Relaxed structures from a DFT study of these cases:
- a Ge dangling bond (backed by three Ge) with added F near the interface of Al2O3 on Ge(001)
- a Ge dangling bond (backed by three Ge) near the interface of Al2O3 on Ge(001)

They can include metastable forms and reference structures, such as a clean host or a free molecule. Learned potentials proposed many of the starting structures, and made any amorphous part.

A periodic cell (Al52Ge96H4O90), relaxed in r2SCAN:
242
Lattice="11.3521 0 0 0 11.3521 0 0.9681 0.4424 29.8057" pbc="T T T"
O 8.511 8.727 0.078
Ge 5.022 10.561 0.424
Ge 2.071 1.921 0.486
Ge 4.402 4.207 0.466
Ge 7.491 1.409 0.699
Ge 10.593 4.86 0.653
Ge 1.073 6.516 0.796
Ge 7.466 7.412 0.832
Ge 9.874 9.686 0.873
Ge 3.345 0.297 1.886
Ge 6.004 2.946 1.913
Ge 0.297 3.026 1.865
Ge 3.07 5.713 1.947
Ge 5.834 8.777 1.963
Ge 8.877 5.83 2.091
Ge 0.243 8.45 2.066
Ge 8.774 0.039 2.196
Ge 1.756 10.105 3.215
Ge 4.467 7.236 3.32
Ge 10.295 1.546 3.363
Ge 1.749 4.279 3.447
Ge 7.357 4.412 3.373
Ge 4.633 1.596 3.476
Ge 7.327 9.981 3.539
Ge 10.187 7.222 3.619
Ge 0.366 0.127 4.766
Ge 8.812 2.963 4.772
Ge 5.937 5.846 4.777
Ge 3.084 8.666 4.754
Ge 5.978 0.128 4.893
Ge 3.159 2.933 4.894
Ge 0.317 5.734 4.859
Ge 8.77 8.636 4.972
Ge 10.221 4.35 6.249
Ge 4.557 4.418 6.246
Ge 1.7 7.231 6.232
Ge 4.518 10.046 6.231
Ge 10.253 10.1 6.245
Ge 1.735 1.509 6.281
Ge 7.42 1.555 6.261
Ge 7.344 7.191 6.305
Ge 8.84 0.149 7.685
Ge 0.284 2.943 7.667
Ge 5.978 2.983 7.658
Ge 3.132 5.825 7.66
Ge 8.808 5.771 7.671
Ge 0.277 8.638 7.66
Ge 5.935 8.65 7.674
Ge 3.142 11.443 7.689
Ge 4.564 1.539 9.09
Ge 10.239 1.556 9.118
Ge 1.705 4.388 9.08
Ge 7.407 4.366 9.093
Ge 4.533 7.236 9.09
Ge 10.208 7.212 9.101
Ge 1.701 10.043 9.077
Ge 7.386 10.067 9.084
Ge 6.008 0.156 10.533
Ge 3.094 2.928 10.499
Ge 8.805 2.956 10.53
Ge 5.988 5.818 10.454
Ge 11.649 5.805 10.53
Ge 3.098 8.634 10.492
Ge 8.784 8.637 10.52
Ge 11.673 11.481 10.49
Ge 4.561 4.386 11.809
Ge 10.251 4.34 11.943
Ge 7.348 7.205 11.946
Ge 4.51 10.072 11.864
Ge 10.228 10.104 11.875
Ge 1.687 1.513 11.993
Ge 7.437 1.555 12.01
Ge 1.697 7.263 11.965
Ge 3.175 5.77 13.245
Ge 5.933 3.037 13.3
Ge 8.827 5.774 13.318
Ge 5.87 8.663 13.295
Ge 11.622 8.759 13.345
Ge 11.554 2.857 13.447
Ge 3.139 11.425 13.385
Ge 8.952 11.505 13.407
Ge 1.801 4.308 14.63
Ge 7.356 10.085 14.598
Ge 4.649 1.488 14.717
Ge 4.471 7.203 14.745
Ge 10.191 7.301 14.681
Ge 7.447 4.322 14.769
Ge 1.637 10.15 14.913
Ge 10.123 1.622 15.14
Ge 11.764 5.875 15.825
Ge 6.45 0.491 15.972
Ge 6.258 6.059 15.983
Ge 8.559 8.575 16.029
Ge 3.107 2.788 16.094
Ge 2.773 8.355 16.146
Ge 7.931 2.474 16.366
Ge 0.561 0.435 16.564
O 7.462 7.24 16.674
O 1.492 7.054 16.822
H 11.039 5.181 16.993
O 1.766 1.905 17.08
O 6.373 3.138 17.375
O 9.102 9.493 17.385
H 5.947 11.514 17.366
O 3.584 9.12 17.458
O 3.58 3.544 17.638
O 5.773 5.847 17.715
O 8.7 2.319 18.051
O 11.701 11.003 18.088
O 6.474 9.153 18.2
Al 5.243 4.221 18.386
Al 6.598 7.346 18.541
Al 1.834 3.135 18.562
Al 0.992 6.756 18.587
Al 4.778 9.172 18.684
O 1.68 5.079 18.799
Al 7.043 2.405 18.972
O 11.403 3.048 18.975
Al 8.347 9.364 18.992
O 5.772 1.267 19.212
O 1.269 8.328 19.184
O 10.751 6.206 19.332
O 8.135 7.569 19.394
Al 11.691 9.778 19.384
Al 9.859 2.21 19.531
O 5.054 7.674 19.573
O 6.609 3.947 19.735
O 4.362 4.773 19.817
O 10.06 9.157 19.843
O 4.445 10.388 19.924
Al 11.192 4.57 20.023
O 7.702 10.646 20.054
O 2.487 2.995 20.215
Al 6.016 11.282 20.212
O 8.101 1.879 20.338
Al 2.702 4.913 20.32
Al 9.784 7.428 20.335
O 10.252 0.694 20.566
O 9.754 3.737 20.67
O 1.345 10.694 20.702
Al 5.613 4.428 21.128
O 2.944 6.565 21.069
Al 3.083 10.469 21.086
O 1.056 4.941 21.273
Al 4.509 7.488 21.258
Al 8.533 11.664 21.356
Al 8.386 3.124 21.589
Al 11.607 0.438 21.664
O 5.648 6.125 21.7
O 11.171 7.362 21.737
O 8.773 6.967 21.82
Al 2.693 2.388 21.871
Al 1.393 6.579 21.935
O 3.43 0.652 22.013
O 4.553 3.303 22.047
O 3.505 8.984 22.005
O 6.252 11.525 21.987
O 6.245 8.518 22.121
O 0.95 1.896 22.338
Al 7.069 6.983 22.283
O 7.251 4.201 22.359
O 8.774 1.683 22.576
O 8.492 10.354 22.699
Al 4.891 0.602 23.046
Al 10.032 7.095 23.068
Al 6.754 9.875 23.121
O 11.257 10.901 23.173
O 2.564 3.25 23.502
O 1.757 6.624 23.587
Al 4.284 3.476 23.785
Al 3.84 9.064 23.763
O 5.094 10.387 23.869
O 7.393 6.442 23.955
Al 9.749 10.259 24.005
Al 0.887 2.694 24.081
Al 7.11 4.591 24.111
O 10.384 5.776 24.24
O 9.98 8.456 24.181
O 4.82 1.84 24.299
Al 8.837 1.836 24.283
O 10.269 2.884 24.439
O 4.427 7.597 24.396
O 5.302 4.765 24.529
O 7.337 2.745 24.635
O 2.568 10.002 24.648
Al 1.038 10.923 24.578
Al 12.138 5.915 24.748
O 7.126 9.138 24.852
O 8.989 11.586 25.025
O 1.316 1.239 25.086
O 0.857 4.223 25.219
Al 9.958 4.39 25.414
Al 7.637 7.481 25.369
Al 4.878 6.341 25.452
O 11.181 10.085 25.583
O 8.152 4.711 25.688
Al 10.714 8.255 25.943
Al 5.141 1.437 26.014
O 12.03 7.029 26.105
O 6.554 0.403 26.22
Al 6.419 9.984 26.298
O 3.704 0.565 26.449
Al 7.297 3.263 26.364
O 9.032 7.643 26.416
Al 3.229 10.104 26.375
O 6.333 6.889 26.46
O 2.795 3.108 26.743
Al 2.123 1.445 26.813
O 5.548 3.043 26.817
O 3.837 5.726 26.751
Al 8.379 11.698 26.778
Al 0.967 3.871 27.031
O 2.812 8.429 26.954
O 4.878 9.612 26.976
O 8.425 2.158 27.05
O 10.431 4.012 27.065
O 1.689 10.927 27.229
Al 2.147 6.758 27.317
Al 4.071 4.057 27.447
O 7.91 9.971 27.351
Al 11.249 10.576 27.439
O 11.956 2.179 27.534
O 9.989 0.419 27.572
O 10.699 8.914 27.659
Al 10.148 2.295 27.795
O 1.571 5.207 27.918
Al 8.974 8.653 27.959
Al 6.391 6.809 28.262
Al 3.9 8.588 28.448
O 6.112 5.135 28.745
O 8.008 7.405 28.9
H 5.547 10.535 28.871
O 2.634 1.309 28.955
O 2.598 7.332 28.995
Al 2.128 10.996 28.999
H 10.859 5.023 29.148
O 5.293 7.8 29.085
O 4.075 3.637 29.345
O 11.759 10.788 29.31
O 9.653 2.581 29.483
O 3.306 9.899 29.463
O 7.315 0.751 29.672
